Relaxed structures: P42/mnm Ti2N(210) on R-3m CuAlO2(01-12)

2 cells of Ti2N(210) on 4 of CuAlO2(01-12), with [001] along [01-1-1]; the film is strained by +2.8% and −2.8% in the plane and −0.3% along its normal. The learned potential PET-MAD placed the film on the substrate, for up to three pairs of terminations. DFT then relaxed up to 6 Å on each side of the interface, with the rest of the substrate held and the rest of the film rigid, and the same atoms of each slab alone.

The interface (32 Al, 32 Cu, 24 N, 64 O and 48 Ti atoms), relaxed in r2SCAN+rVV10:
200
Lattice="0 5.8806 0 -11.3372 0 0 0 0 44.8" pbc="T T F"
O -9.921 2.818 6.762
O -7.087 2.818 6.762
O -4.253 2.818 6.762
O -1.418 2.818 6.762
Cu -9.92 1.032 7.25
Cu -7.086 1.032 7.25
Cu -4.251 1.032 7.25
Cu -1.417 1.032 7.25
Al -8.504 3.791 7.327
Al -5.669 3.791 7.327
Al -2.835 3.791 7.327
Al -0.001 3.791 7.327
O -9.921 5.087 7.672
O -7.087 5.087 7.672
O -4.252 5.087 7.672
O -1.418 5.087 7.672
O -8.504 3.541 9.16
O -5.67 3.541 9.16
O -2.835 3.541 9.16
O -0.001 3.541 9.16
Cu -11.336 1.752 9.632
Cu -8.502 1.752 9.632
Cu -5.668 1.752 9.632
Cu -2.833 1.752 9.632
Al -9.921 4.711 9.602
Al -7.087 4.711 9.602
Al -4.253 4.711 9.602
Al -1.418 4.711 9.602
O -8.503 5.853 10.109
O -5.669 5.853 10.109
O -2.835 5.853 10.109
O 0 5.853 10.109
O -9.92 4.255 11.458
O -7.086 4.255 11.458
O -4.252 4.255 11.458
O -1.417 4.255 11.458
Cu -9.92 2.466 11.967
Cu -7.086 2.466 11.967
Cu -4.252 2.466 11.967
Cu -1.417 2.466 11.967
Al -8.503 5.406 11.967
Al -5.669 5.406 11.967
Al -2.834 5.406 11.967
Al 0 5.406 11.967
O -9.92 0.677 12.485
O -7.086 0.677 12.485
O -4.252 0.677 12.485
O -1.417 0.677 12.485
O -8.503 4.937 13.807
O -5.669 4.937 13.807
O -2.834 4.937 13.807
O 0 4.937 13.807
Al -9.92 0.208 14.325
Al -7.086 0.208 14.325
Al -4.252 0.208 14.325
Al -1.417 0.208 14.325
Cu -8.503 3.148 14.325
Cu -5.669 3.148 14.325
Cu -2.834 3.148 14.325
Cu 0 3.148 14.325
O -8.503 1.36 14.843
O -5.669 1.36 14.843
O -2.834 1.36 14.843
O 0 1.36 14.843
O -9.92 5.62 16.164
O -7.086 5.62 16.164
O -4.252 5.62 16.164
O -1.417 5.62 16.164
Al -8.503 0.891 16.683
Al -5.669 0.891 16.683
Al -2.834 0.891 16.683
Al 0 0.891 16.683
Cu -9.92 3.832 16.683
Cu -7.086 3.832 16.683
Cu -4.252 3.832 16.683
Cu -1.417 3.832 16.683
O -9.92 2.043 17.201
O -7.086 2.043 17.201
O -4.252 2.043 17.201
O -1.417 2.043 17.201
O -8.503 0.422 18.522
O -5.669 0.422 18.522
O -2.834 0.422 18.522
O 0 0.422 18.522
Al -9.92 1.574 19.04
Al -7.086 1.574 19.04
Al -4.252 1.574 19.04
Al -1.417 1.574 19.04
Cu -8.503 4.515 19.04
Cu -5.669 4.515 19.04
Cu -2.834 4.515 19.04
Cu 0 4.515 19.04
O -8.504 2.726 19.566
O -5.668 2.736 19.567
O -2.831 2.736 19.567
O -0.003 2.729 19.568
O -9.925 1.073 20.863
O -7.079 1.097 20.871
O -4.249 1.129 20.87
O -1.416 1.087 20.881
Al -11.335 2.23 21.405
Al -8.506 2.205 21.404
Al -5.668 2.254 21.407
Al -2.833 2.259 21.4
Cu -9.936 5.157 21.36
Cu -7.089 5.185 21.352
Cu -4.25 5.231 21.384
Cu -1.401 5.172 21.405
O -9.912 3.382 21.927
O -7.093 3.428 21.942
O -1.42 3.392 21.972
O -4.253 3.486 21.977
O -11.285 1.674 23.233
O -8.509 1.696 23.204
O -5.649 1.768 23.187
O -2.879 1.771 23.171
Cu -0.006 5.723 23.648
Al -9.885 2.874 23.746
Al -7.15 2.907 23.727
Al -1.445 2.789 23.814
Al -4.288 2.943 23.76
O -0.031 3.929 24.221
Cu -7.547 0.494 24.536
O -8.521 3.813 24.515
Cu -4.739 0.519 24.587
Cu -2.27 0.458 24.558
O -5.759 3.625 24.729
O -2.927 3.589 24.834
Ti -0.248 0.805 26.243
Ti -0.22 3.713 26.23
Ti -6.092 5.05 26.248
N -10.167 2.226 26.288
Ti -6.088 2.157 26.296
N -10.191 5.214 26.427
Ti -2.803 2.198 26.518
Ti -3.055 5.001 26.5
Ti -8.769 3.696 26.593
Ti -8.761 0.746 26.803
N -6.661 0.685 27.536
N -6.742 3.629 27.462
Ti -4.678 0.697 28.286
Ti -4.699 3.636 28.324
Ti -10.606 2.206 28.436
Ti -10.62 5.136 28.461
N -3.263 2.168 28.582
N -3.264 5.103 28.589
Ti -7.222 2.187 28.822
Ti -7.226 5.098 28.815
Ti -1.875 0.689 28.893
Ti -1.868 3.648 28.894
N -11.198 0.728 29.726
N -11.197 3.654 29.729
Ti -9.182 0.715 30.412
Ti -9.187 3.655 30.436
Ti -3.879 2.171 30.594
Ti -3.88 5.114 30.596
N -7.78 2.18 30.829
N -7.781 5.124 30.829
Ti -0.347 2.182 31.029
Ti -0.344 5.126 31.033
Ti -6.421 0.711 31.319
Ti -6.421 3.651 31.319
N -4.389 0.708 31.925
N -4.389 3.648 31.925
Ti -2.355 0.702 32.532
Ti -2.355 3.642 32.532
Ti -8.512 2.177 32.77
Ti -8.512 5.117 32.77
N -0.986 2.177 33.025
N -0.986 5.117 33.025
Ti -4.894 2.176 33.26
Ti -4.894 5.116 33.26
Ti -10.958 0.706 33.443
Ti -10.958 3.646 33.443
N -8.949 0.706 34.078
N -8.949 3.647 34.078
Ti -6.947 0.706 34.836
Ti -6.947 3.646 34.836
Ti -1.599 2.174 35.006
Ti -1.599 5.115 35.006
N -5.54 2.176 35.269
N -5.54 5.116 35.269
Ti -9.478 2.175 35.382
Ti -9.478 5.115 35.382
Ti -4.08 0.702 35.54
Ti -4.08 3.643 35.54
N -2.108 0.705 36.365
N -2.108 3.645 36.365
Ti -0.041 0.703 36.975
Ti -0.041 3.644 36.975
Ti -5.811 2.171 37.362
Ti -5.811 5.111 37.362
N -9.979 2.174 37.476
N -9.979 5.114 37.476
Ti -8.63 0.704 37.59
Ti -2.662 2.174 37.567
Ti -8.63 3.645 37.59
Ti -2.662 5.115 37.567
N -6.766 0.7 38.073
N -6.766 3.64 38.073

The strained slab of P42/mnm Ti2N(210) alone (24 N and 48 Ti atoms), relaxed in r2SCAN+rVV10:
72
Lattice="0 5.8806 0 -11.3372 0 0 0 0 25.6" pbc="T T F"
Ti -0.222 0.73 6.858
N -10.175 2.2 6.948
Ti -6.156 2.2 6.92
Ti -0.222 3.67 6.858
N -10.175 5.14 6.948
Ti -6.156 5.14 6.92
Ti -2.829 2.199 7.258
Ti -2.829 5.139 7.258
Ti -8.775 0.73 7.397
Ti -8.775 3.67 7.397
N -6.705 0.73 8.118
N -6.705 3.67 8.118
Ti -4.675 0.729 8.863
Ti -4.675 3.67 8.863
Ti -10.641 2.199 9.05
Ti -10.641 5.139 9.05
N -3.243 2.199 9.242
N -3.243 5.14 9.242
Ti -7.185 2.2 9.456
Ti -7.185 5.141 9.456
Ti -1.847 0.729 9.591
Ti -1.847 3.669 9.592
N -11.182 0.729 10.365
N -11.182 3.669 10.365
Ti -9.174 0.73 11.027
Ti -9.174 3.67 11.027
Ti -3.897 2.199 11.217
Ti -3.897 5.14 11.217
N -7.782 2.201 11.452
N -7.782 5.141 11.452
Ti -0.324 2.198 11.675
Ti -0.324 5.139 11.675
Ti -6.427 0.733 11.947
Ti -6.427 3.673 11.947
N -4.394 0.729 12.554
N -4.394 3.67 12.554
Ti -2.36 0.724 13.16
Ti -2.36 3.664 13.16
Ti -8.517 2.199 13.399
Ti -8.517 5.139 13.399
N -0.991 2.199 13.653
N -0.991 5.139 13.653
Ti -4.899 2.198 13.889
Ti -4.899 5.138 13.889
Ti -10.963 0.728 14.072
Ti -10.963 3.668 14.072
N -8.954 0.728 14.707
N -8.954 3.668 14.707
Ti -6.953 0.728 15.464
Ti -6.953 3.668 15.464
Ti -1.605 2.196 15.634
Ti -1.605 5.136 15.634
N -5.545 2.197 15.898
N -5.545 5.138 15.898
Ti -9.484 2.197 16.011
Ti -9.484 5.137 16.011
Ti -4.086 0.724 16.169
Ti -4.086 3.664 16.169
N -2.114 0.727 16.993
N -2.114 3.667 16.993
Ti -0.046 0.725 17.603
Ti -0.046 3.666 17.603
Ti -5.816 2.192 17.99
Ti -5.816 5.133 17.99
N -9.984 2.196 18.105
N -9.984 5.136 18.105
Ti -8.635 0.726 18.219
Ti -2.668 2.196 18.196
Ti -8.635 3.666 18.219
Ti -2.668 5.136 18.196
N -6.772 0.721 18.701
N -6.772 3.662 18.701

The interface (32 Al, 32 Cu, 24 N, 64 O and 48 Ti atoms), relaxed in r2SCAN+rVV10:
200
Lattice="0 5.8806 0 -11.3372 0 0 0 0 44.8" pbc="T T F"
O -9.921 2.818 7.034
O -7.087 2.818 7.034
O -4.253 2.818 7.034
O -1.418 2.818 7.034
Cu -9.92 1.032 7.522
Cu -7.086 1.032 7.522
Cu -4.251 1.032 7.522
Cu -1.417 1.032 7.522
Al -8.504 3.791 7.598
Al -5.669 3.791 7.598
Al -2.835 3.791 7.598
Al -0.001 3.791 7.598
O -9.921 5.087 7.943
O -7.087 5.087 7.943
O -4.252 5.087 7.943
O -1.418 5.087 7.943
O -8.504 3.541 9.432
O -5.67 3.541 9.432
O -2.835 3.541 9.432
O -0.001 3.541 9.432
Cu -11.336 1.752 9.903
Cu -8.502 1.752 9.903
Cu -5.668 1.752 9.903
Cu -2.833 1.752 9.903
Al -9.921 4.711 9.873
Al -7.087 4.711 9.873
Al -4.253 4.711 9.873
Al -1.418 4.711 9.873
O -8.503 5.853 10.381
O -5.669 5.853 10.381
O -2.835 5.853 10.381
O 0 5.853 10.381
O -9.92 4.255 11.729
O -7.086 4.255 11.729
O -4.252 4.255 11.729
O -1.417 4.255 11.729
Cu -9.92 2.466 12.239
Cu -7.086 2.466 12.239
Cu -4.252 2.466 12.239
Cu -1.417 2.466 12.239
Al -8.503 5.406 12.239
Al -5.669 5.406 12.239
Al -2.834 5.406 12.239
Al 0 5.406 12.239
O -9.92 0.677 12.757
O -7.086 0.677 12.757
O -4.252 0.677 12.757
O -1.417 0.677 12.757
O -8.503 4.937 14.078
O -5.669 4.937 14.078
O -2.834 4.937 14.078
O 0 4.937 14.078
Al -9.92 0.208 14.596
Al -7.086 0.208 14.596
Al -4.252 0.208 14.596
Al -1.417 0.208 14.596
Cu -8.503 3.148 14.596
Cu -5.669 3.148 14.596
Cu -2.834 3.148 14.596
Cu 0 3.148 14.596
O -8.503 1.36 15.115
O -5.669 1.36 15.115
O -2.834 1.36 15.115
O 0 1.36 15.115
O -9.92 5.62 16.436
O -7.086 5.62 16.436
O -4.252 5.62 16.436
O -1.417 5.62 16.436
Al -8.503 0.891 16.954
Al -5.669 0.891 16.954
Al -2.834 0.891 16.954
Al 0 0.891 16.954
Cu -9.92 3.832 16.954
Cu -7.086 3.832 16.954
Cu -4.252 3.832 16.954
Cu -1.417 3.832 16.954
O -9.92 2.043 17.472
O -7.086 2.043 17.472
O -4.252 2.043 17.472
O -1.417 2.043 17.472
O -8.503 0.422 18.793
O -5.669 0.422 18.793
O -2.834 0.422 18.793
O 0 0.422 18.793
Al -9.92 1.574 19.312
Al -7.086 1.574 19.312
Al -4.252 1.574 19.312
Al -1.417 1.574 19.312
Cu -8.503 4.515 19.312
Cu -5.669 4.515 19.312
Cu -2.834 4.515 19.312
Cu 0 4.515 19.312
O -11.336 2.727 19.824
O -8.501 2.727 19.83
O -5.677 2.733 19.828
O -2.83 2.73 19.829
O -9.921 1.092 21.138
O -7.07 1.098 21.162
O -4.256 1.141 21.167
O -1.428 1.106 21.16
Cu -9.915 5.186 21.647
Cu -4.279 5.235 21.589
Cu -1.401 5.199 21.634
Al -8.494 2.24 21.666
Al -5.67 2.294 21.686
Al -2.832 2.268 21.692
Al -0.004 2.256 21.66
Cu -7.09 5.189 21.686
O -4.257 3.476 22.117
O -9.914 3.403 22.167
O -7.105 3.399 22.213
O -1.392 3.43 22.167
O -8.515 1.717 23.48
O -11.335 1.768 23.479
O -5.606 1.886 23.589
O -2.885 1.923 23.559
Cu -5.7 0.063 23.883
Cu -11.285 5.808 23.922
Al -9.913 2.887 23.977
Al -1.483 3.045 24.039
Al -4.17 3.239 23.951
Cu -8.604 5.791 24.006
Al -7.112 2.909 24.106
O -5.687 4.18 24.466
O -2.774 4.312 24.461
O -11.297 4.006 24.591
O -8.565 3.995 24.567
Cu -2.261 0.425 24.864
N -7.297 2.12 25.948
Ti -5.418 4.796 26.407
Ti -0.087 0.543 26.514
Ti -5.475 1.833 26.548
Ti -0.092 3.446 26.531
N -4.101 0.392 26.589
N -4.1 3.264 26.596
Ti -8.418 3.535 26.707
Ti -8.344 0.687 26.818
N -7.25 5.043 26.825
Ti -2.683 4.796 26.889
Ti -2.658 1.892 27.015
N -0.689 4.919 27.697
N -0.649 1.968 27.78
Ti -10.025 2.008 28.58
Ti -10.057 4.944 28.569
Ti -4.495 0.466 28.722
Ti -4.517 3.412 28.713
N -8.558 3.485 28.822
N -8.577 0.535 28.855
Ti -7.105 4.945 28.96
Ti -1.177 0.48 29.08
Ti -1.177 3.446 29.083
Ti -7.143 2.009 29.269
N -5.1 1.955 29.994
N -5.118 4.899 29.979
Ti -3.112 1.963 30.682
Ti -3.116 4.903 30.7
Ti -9.166 0.511 30.844
Ti -9.164 3.447 30.837
N -1.716 0.496 31.083
N -1.715 3.439 31.081
Ti -5.548 0.497 31.326
Ti -5.548 3.438 31.326
Ti -0.37 1.973 31.564
Ti -0.37 4.914 31.564
N -9.675 1.97 32.17
N -9.675 4.91 32.17
Ti -7.641 1.964 32.777
Ti -7.641 4.905 32.777
Ti -2.461 0.499 33.015
Ti -2.461 3.439 33.015
N -6.297 0.496 33.266
N -6.297 3.436 33.266
Ti -10.182 0.498 33.497
Ti -10.182 3.438 33.497
Ti -4.919 1.966 33.69
Ti -4.919 4.906 33.69
N -2.902 1.968 34.315
N -2.902 4.908 34.315
Ti -0.911 1.966 35.142
Ti -0.911 4.907 35.142
Ti -6.885 0.495 35.268
Ti -6.885 3.435 35.268
N -10.832 0.497 35.471
N -10.832 3.437 35.471
Ti -3.451 0.496 35.611
Ti -3.451 3.436 35.611
Ti -9.393 1.964 35.806
Ti -9.393 4.904 35.806
N -7.402 1.966 36.628
N -7.402 4.906 36.628
Ti -5.294 1.963 37.226
Ti -5.294 4.903 37.226
Ti -11.148 0.493 37.512
Ti -11.148 3.433 37.512
N -3.877 0.493 37.71
N -3.877 3.433 37.71
Ti -7.974 0.495 37.821
Ti -2.491 1.963 37.784
Ti -7.974 3.435 37.821
Ti -2.491 4.904 37.784

The strained slab of P42/mnm Ti2N(210) alone (24 N and 48 Ti atoms), relaxed in r2SCAN+rVV10:
72
Lattice="0 5.8806 0 -11.3372 0 0 0 0 25.6" pbc="T T F"
N -7.313 1.986 7.006
N -7.309 4.926 6.991
N -4.069 0.515 7.448
Ti -0.049 0.515 7.445
Ti -5.429 1.986 7.351
N -4.069 3.456 7.448
Ti -0.05 3.457 7.444
Ti -5.432 4.926 7.35
Ti -8.285 0.513 7.641
Ti -8.285 3.458 7.641
Ti -2.668 1.986 7.918
Ti -2.667 4.926 7.917
N -0.63 1.986 8.639
N -0.63 4.926 8.64
Ti -9.984 1.986 9.451
Ti -9.984 4.926 9.453
Ti -4.528 0.515 9.578
Ti -4.528 3.455 9.579
N -8.521 0.516 9.704
N -8.521 3.455 9.704
Ti -1.13 0.516 9.973
Ti -1.13 3.456 9.973
Ti -7.112 1.985 10.111
Ti -7.112 4.925 10.118
N -5.092 1.984 10.883
N -5.092 4.925 10.883
Ti -3.097 1.986 11.55
Ti -3.097 4.926 11.551
Ti -9.153 0.515 11.723
Ti -9.153 3.456 11.723
N -1.705 0.517 11.965
N -1.705 3.458 11.965
Ti -5.536 0.513 12.213
Ti -5.536 3.454 12.213
Ti -0.359 1.989 12.451
Ti -0.359 4.93 12.451
N -9.663 1.986 13.058
N -9.663 4.926 13.058
Ti -7.629 1.98 13.664
Ti -7.629 4.921 13.664
Ti -2.449 0.515 13.903
Ti -2.449 3.455 13.903
N -6.285 0.512 14.154
N -6.285 3.452 14.154
Ti -10.17 0.514 14.384
Ti -10.17 3.454 14.384
Ti -4.907 1.982 14.577
Ti -4.907 4.923 14.577
N -2.89 1.984 15.203
N -2.89 4.924 15.203
Ti -0.899 1.982 16.029
Ti -0.899 4.923 16.029
Ti -6.873 0.511 16.155
Ti -6.873 3.451 16.155
N -10.82 0.513 16.358
N -10.82 3.453 16.358
Ti -3.44 0.512 16.498
Ti -3.44 3.452 16.498
Ti -9.381 1.98 16.693
Ti -9.381 4.92 16.693
N -7.39 1.982 17.515
N -7.39 4.922 17.515
Ti -5.283 1.979 18.113
Ti -5.283 4.919 18.113
Ti -11.136 0.509 18.399
Ti -11.136 3.449 18.399
N -3.865 0.509 18.597
N -3.865 3.45 18.597
Ti -7.963 0.511 18.709
Ti -2.479 1.979 18.672
Ti -7.963 3.451 18.709
Ti -2.479 4.92 18.672
